Relaxed crystal structures

NaB3H8 (Pmn21), relaxed in r2SCAN+rVV10:
{"group": "Pmn2_1", "cell": {"a": 7.587, "b": 5.768, "c": 4.394}, "sites": [["Na", "2a", 0, 0.0698, 0], ["B", "2a", 0, 0.496, 0.3828], ["B", "4b", 0.117, 0.7478, 0.5036], ["H", "2a", 0, 0.3206, 0.5338], ["H", "2a", 0, 0.4669, 0.1116], ["H", "4b", 0.1747, 0.7689, 0.7575], ["H", "4b", 0.1806, 0.5525, 0.4315], ["H", "4b", 0.1845, 0.8719, 0.3156]]}

NH4HCO2 (Pc), relaxed in r2SCAN+rVV10:
{"group": "Pc", "cell": {"a": 3.577, "b": 4.654, "c": 9.025, "beta": 89.22}, "sites": [["C", "2a", 0, 0.1224, 0], ["H", "2a", 0.0095, 0.06, 0.4209], ["H", "2a", 0.3196, 0.4042, 0.2006], ["H", "2a", 0.334, 0.237, 0.6708], ["H", "2a", 0.6471, 0.3917, 0.7875], ["H", "2a", 0.6713, 0.4607, 0.603], ["O", "2a", 0.0797, 0.0719, 0.1328], ["O", "2a", 0.9093, 0.3646, 0.9499], ["N", "2a", 0.493, 0.4194, 0.6919]]}

SiH (P-3m1), relaxed in r2SCAN+rVV10:
{"group": "P-3m1", "cell": {"a": 3.869, "c": 4.992}, "sites": [["Si", "2d", "1/3", "2/3", 0.0717], ["H", "2d", "1/3", "2/3", 0.3706]]}

Mg(NH3)2Cl2 (Imma), relaxed in r2SCAN+rVV10:
{"group": "Imma", "cell": {"a": 7.427, "b": 8.054, "c": 8.089}, "sites": [["Mg", "4e", 0, 0.25, 0.2452], ["N", "8h", 0, 0.0158, 0.7642], ["H", "8h", 0, 0.0728, 0.6518], ["H", "16j", 0.1083, 0.0618, 0.8267], ["Cl", "8i", 0.2423, 0.25, 0.4657]]}
